Relaxed surfaces of CdO (Pm-3m)

Miller indices refer to the conventional cell with roughly a = 2.9 Å. A slab's termination, or an adsorbate's site, needn't be the most stable one. Unless it was free, the lattice is the bulk crystal's, which may come from another functional.

A (111) slab (10 Cd and 10 O atoms), relaxed in RPBE with the first 6 atoms held:
20
Lattice="4.1993 0 0 0 7.2733 0 0 0 22.9517" pbc="T T F"
O 0 2.424 10.619
O 2.1 6.061 10.619
Cd 2.1 1.212 11.476
Cd 0 4.849 11.476
O 0 0 12.333
O 2.1 3.637 12.333
O 2.1 2.94 7.092
Cd 2.1 0.705 7.183
Cd 0 3.279 7.265
O 0 0.6 7.567
O 0 4.792 8.923
Cd 2.1 3.983 9.5
Cd 0 7.029 9.683
Cd 0 2.669 13.269
Cd 2.1 5.714 13.452
O 0 4.905 14.029
O 0 1.825 15.384
Cd 0 6.418 15.687
Cd 2.1 1.719 15.769
O 2.1 6.758 15.859

A (111) slab with N added as an adsorbate (20 Cd, 1 N and 20 O atoms), relaxed in RPBE with the first 26 atoms held:
41
Lattice="4.1993 7.2733 0 -4.1993 7.2733 0 0 0 22.9517" pbc="T T F"
O -2.1 10.213 5.842
O 2.1 10.213 5.842
Cd -2.1 7.979 5.933
Cd 2.1 7.979 5.933
Cd 0 3.279 6.015
Cd 0 10.553 6.015
O 0 0.6 6.317
O 0 7.873 6.317
O 0 4.792 7.673
O 0 12.066 7.673
Cd -2.1 3.983 8.25
Cd 2.1 3.983 8.25
Cd 0 7.029 8.433
Cd 0 14.302 8.433
O 0 2.424 9.369
O -2.1 6.061 9.369
O 2.1 6.061 9.369
O 0 9.698 9.369
Cd 0 4.849 10.226
Cd -2.1 8.486 10.226
Cd 2.1 8.486 10.226
Cd 0 12.122 10.226
O 0 0 11.083
O -2.1 3.637 11.083
O 2.1 3.637 11.083
O 0 7.273 11.083
N 2.1 9.927 11.933
Cd 2.1 5.913 12.051
Cd -2.1 6.086 12.115
Cd 0.344 2.703 12.373
Cd -0.344 9.976 12.373
O -0.084 4.926 12.643
O 0.084 12.199 12.643
O 2.1 6.769 14.288
O 0.064 1.814 14.439
Cd 0.003 6.362 14.388
O -0.064 9.088 14.439
Cd -0.003 13.635 14.388
Cd 2.1 9.04 14.478
O -2.1 6.636 14.681
Cd -2.1 8.843 15.041

A (111) slab with O added as an adsorbate (20 Cd and 21 O atoms), relaxed in RPBE with the first 26 atoms held:
41
Lattice="4.1993 7.2733 0 -4.1993 7.2733 0 0 0 22.9517" pbc="T T F"
O -2.1 10.213 5.842
O 2.1 10.213 5.842
Cd -2.1 7.979 5.933
Cd 2.1 7.979 5.933
Cd 0 3.279 6.015
Cd 0 10.553 6.015
O 0 0.6 6.317
O 0 7.873 6.317
O 0 4.792 7.673
O 0 12.066 7.673
Cd -2.1 3.983 8.25
Cd 2.1 3.983 8.25
Cd 0 7.029 8.433
Cd 0 14.302 8.433
O 0 2.424 9.369
O -2.1 6.061 9.369
O 2.1 6.061 9.369
O 0 9.698 9.369
Cd 0 4.849 10.226
Cd -2.1 8.486 10.226
Cd 2.1 8.486 10.226
Cd 0 12.122 10.226
O 0 0 11.083
O -2.1 3.637 11.083
O 2.1 3.637 11.083
O 0 7.273 11.083
Cd 2.1 5.867 12.059
O -2.1 9.77 12.101
Cd -2.1 5.905 12.163
Cd -0.288 2.759 12.372
Cd 0.288 10.032 12.372
O 0.064 4.981 12.77
O -0.064 12.255 12.77
O -0.081 1.789 14.4
O -2.1 6.746 14.362
O 0.081 9.062 14.4
Cd 0.08 6.435 14.483
Cd -2.1 8.994 14.485
Cd -0.08 13.708 14.483
Cd 2.1 8.874 15.113
O 2.1 6.672 15.255

A (111) slab (20 Cd and 20 O atoms), relaxed in RPBE with the first 26 atoms held:
40
Lattice="4.1993 7.2733 0 -4.1993 7.2733 0 0 0 22.9517" pbc="T T F"
O -2.1 10.213 5.842
O 2.1 10.213 5.842
Cd -2.1 7.979 5.933
Cd 2.1 7.979 5.933
Cd 0 3.279 6.015
Cd 0 10.553 6.015
O 0 0.6 6.317
O 0 7.873 6.317
O 0 4.792 7.673
O 0 12.066 7.673
Cd -2.1 3.983 8.25
Cd 2.1 3.983 8.25
Cd 0 7.029 8.433
Cd 0 14.302 8.433
O 0 2.424 9.369
O -2.1 6.061 9.369
O 2.1 6.061 9.369
O 0 9.698 9.369
Cd 0 4.849 10.226
Cd -2.1 8.486 10.226
Cd 2.1 8.486 10.226
Cd 0 12.122 10.226
O 0 0 11.083
O -2.1 3.637 11.083
O 2.1 3.637 11.083
O 0 7.273 11.083
Cd 0.005 2.677 12.045
Cd -0.005 9.95 12.045
Cd 2.1 5.756 12.051
Cd -2.1 5.638 12.327
O 0.085 4.92 12.826
O -0.085 12.193 12.826
O -0.016 1.768 14.119
O 0.016 9.041 14.119
Cd 0.112 6.43 14.472
O -2.1 6.65 14.467
Cd -2.1 8.888 14.465
Cd -0.112 13.703 14.472
Cd 2.1 8.988 14.7
O 2.1 6.845 15.228

A (111) slab with CO added as an adsorbate (1 C, 20 Cd and 21 O atoms), relaxed in RPBE with the first 26 atoms held:
42
Lattice="4.1993 7.2733 0 -4.1993 7.2733 0 0 0 22.9517" pbc="T T F"
O -2.1 10.213 5.842
O 2.1 10.213 5.842
Cd -2.1 7.979 5.933
Cd 2.1 7.979 5.933
Cd 0 3.279 6.015
Cd 0 10.553 6.015
O 0 0.6 6.317
O 0 7.873 6.317
O 0 4.792 7.673
O 0 12.066 7.673
Cd -2.1 3.983 8.25
Cd 2.1 3.983 8.25
Cd 0 7.029 8.433
Cd 0 14.302 8.433
O 0 2.424 9.369
O -2.1 6.061 9.369
O 2.1 6.061 9.369
O 0 9.698 9.369
Cd 0 4.849 10.226
Cd -2.1 8.486 10.226
Cd 2.1 8.486 10.226
Cd 0 12.122 10.226
O 0 0 11.083
O -2.1 3.637 11.083
O 2.1 3.637 11.083
O 0 7.273 11.083
Cd -0.02 2.648 11.911
Cd -2.126 5.731 12.085
Cd -0.043 9.895 12.118
Cd 2.145 5.652 12.324
O -0.073 4.892 12.749
O 0.09 12.097 12.871
O 0.439 2.043 14.125
O -0.05 8.83 14.188
Cd -0.068 6.286 14.458
O 2.176 6.626 14.49
Cd 0.101 13.37 14.69
Cd 1.912 8.898 14.89
C -0.232 2.193 15.231
O -2.095 6.605 15.272
Cd -1.83 8.792 15.378
O 0.372 2.28 16.336

A (111) slab with C added as an adsorbate (1 C, 20 Cd and 20 O atoms), relaxed in RPBE with the first 26 atoms held:
41
Lattice="4.1993 7.2733 0 -4.1993 7.2733 0 0 0 22.9517" pbc="T T F"
O -2.1 10.213 5.842
O 2.1 10.213 5.842
Cd -2.1 7.979 5.933
Cd 2.1 7.979 5.933
Cd 0 3.279 6.015
Cd 0 10.553 6.015
O 0 0.6 6.317
O 0 7.873 6.317
O 0 4.792 7.673
O 0 12.066 7.673
Cd -2.1 3.983 8.25
Cd 2.1 3.983 8.25
Cd 0 7.029 8.433
Cd 0 14.302 8.433
O 0 2.424 9.369
O -2.1 6.061 9.369
O 2.1 6.061 9.369
O 0 9.698 9.369
Cd 0 4.849 10.226
Cd -2.1 8.486 10.226
Cd 2.1 8.486 10.226
Cd 0 12.122 10.226
O 0 0 11.083
O -2.1 3.637 11.083
O 2.1 3.637 11.083
O 0 7.273 11.083
Cd -0.01 2.489 11.76
Cd 0.01 9.763 11.76
Cd 2.099 5.914 11.92
Cd -2.099 4.67 13.099
O 0.097 4.867 13.182
O -0.097 12.14 13.179
Cd -4.044 7.051 13.515
Cd -0.155 7.051 13.518
O 2.1 7.145 13.839
O 0.26 1.945 13.933
O -0.261 9.219 13.933
Cd -2.1 10.674 13.871
Cd 2.1 9.232 14.383
O -2.475 7.066 17.589
C -2.596 8.036 18.176

A (111) slab with C added as an adsorbate (1 C, 20 Cd and 20 O atoms), relaxed in RPBE with the first 26 atoms held:
41
Lattice="4.1993 7.2733 0 -4.1993 7.2733 0 0 0 22.9517" pbc="T T F"
O -2.1 10.213 5.842
O 2.1 10.213 5.842
Cd -2.1 7.979 5.933
Cd 2.1 7.979 5.933
Cd 0 3.279 6.015
Cd 0 10.553 6.015
O 0 0.6 6.317
O 0 7.873 6.317
O 0 4.792 7.673
O 0 12.066 7.673
Cd -2.1 3.983 8.25
Cd 2.1 3.983 8.25
Cd 0 7.029 8.433
Cd 0 14.302 8.433
O 0 2.424 9.369
O -2.1 6.061 9.369
O 2.1 6.061 9.369
O 0 9.698 9.369
Cd 0 4.849 10.226
Cd -2.1 8.486 10.226
Cd 2.1 8.486 10.226
Cd 0 12.122 10.226
O 0 0 11.083
O -2.1 3.637 11.083
O 2.1 3.637 11.083
O 0 7.273 11.083
Cd -2.1 6.087 11.894
Cd -0.364 2.41 12.137
Cd 0.364 9.683 12.137
C 2.1 4.151 12.293
Cd 2.1 6.905 12.444
O 0.961 4.419 12.859
O -0.961 11.693 12.859
O -2.1 6.417 14.122
O 0.009 1.69 14.244
O -0.009 8.964 14.244
Cd -2.1 9.025 14.48
Cd -0.037 6.544 14.716
O 2.1 6.833 14.733
Cd 0.037 13.817 14.716
Cd 2.1 9.153 15.262

A (310) slab (15 Cd and 15 O atoms), relaxed in r2SCAN with the first 10 atoms held:
30
Lattice="2.8887 0 0 0 9.1348 0 0 0 27.1688" pbc="T T F"
O 1.444 0 11.757
Cd 0 4.567 11.757
Cd 0 1.827 12.671
O 1.444 6.394 12.671
O 1.444 3.654 13.584
Cd 0 8.221 13.584
O 1.444 0.913 14.498
Cd 0 5.481 14.498
Cd 0 2.74 15.411
O 1.444 7.308 15.411
O 1.444 7.167 7.108
O 1.444 4.202 7.204
Cd 0 2.7 7.319
Cd 0 8.661 7.298
Cd 0 5.69 8.108
O 1.444 1.09 8.15
O 1.444 5.941 9.945
Cd 0 1.344 10.006
O 1.444 2.791 10.944
Cd 0 7.356 10.909
O 1.444 4.516 16.225
Cd 0 9.087 16.26
O 1.444 1.367 17.224
Cd 0 5.964 17.163
O 1.444 6.217 19.019
Cd 0 1.618 19.061
Cd 0 4.608 19.85
Cd 0 7.781 19.871
O 1.444 3.106 19.965
O 1.444 0.141 20.061

A (210) slab (24 Cd and 24 O atoms), relaxed in r2SCAN with the first 22 atoms held:
48
Lattice="2.8887 0 0 0 12.9186 0 0 0 29.8823" pbc="T T F"
Cd 0 0 11.712
Cd 0 6.459 11.712
O 1.444 1.938 12.357
O 1.444 8.397 12.357
Cd 0 3.876 13.003
Cd 0 10.335 13.003
O 1.444 5.813 13.649
O 1.444 12.273 13.649
Cd 0 1.292 14.295
Cd 0 7.751 14.295
O 1.444 3.23 14.941
O 1.444 9.689 14.941
Cd 0 5.167 15.587
Cd 0 11.627 15.587
O 1.444 0.646 16.233
O 1.444 7.105 16.233
Cd 0 2.584 16.879
Cd 0 9.043 16.879
O 1.444 4.522 17.525
O 1.444 10.981 17.525
Cd 0 0 18.171
Cd 0 6.459 18.171
O 1.444 12.678 7.124
Cd 0 7.854 7.796
Cd 0 11.225 7.756
O 1.444 6.305 7.949
Cd 0 1.242 8.051
O 1.444 9.513 8.406
O 1.444 3.052 8.498
Cd 0 4.777 8.691
O 1.444 0.746 9.982
Cd 0 9.522 10.377
Cd 0 2.567 10.491
O 1.444 4.848 10.909
O 1.444 10.965 11.211
O 1.444 1.954 18.671
O 1.444 8.071 18.974
Cd 0 10.352 19.391
Cd 0 3.396 19.506
O 1.444 12.173 19.901
Cd 0 8.141 21.191
O 1.444 9.866 21.385
O 1.444 3.406 21.476
Cd 0 11.677 21.831
O 1.444 6.613 21.933
Cd 0 1.694 22.127
Cd 0 5.064 22.086
O 1.444 0.241 22.758

A (100) slab (10 Cd and 10 O atoms), relaxed in r2SCAN with the first 10 atoms held:
20
Lattice="4.0852 0 0 0 4.0852 0 0 0 28.8234" pbc="T T F"
O 2.043 0 11.523
O 0 2.043 11.523
Cd 0 0 12.967
Cd 2.043 2.043 12.967
O 2.043 0 14.412
O 0 2.043 14.412
Cd 0 0 15.856
Cd 2.043 2.043 15.856
O 2.043 0 17.3
O 0 2.043 17.3
Cd 0 0 7.583
O 2.043 0 8.416
O 0 2.043 8.416
Cd 2.043 2.043 9.41
Cd 0 0 10.372
Cd 2.043 2.043 18.451
Cd 0 0 19.413
O 2.043 0 20.408
O 0 2.043 20.408
Cd 2.043 2.043 21.24
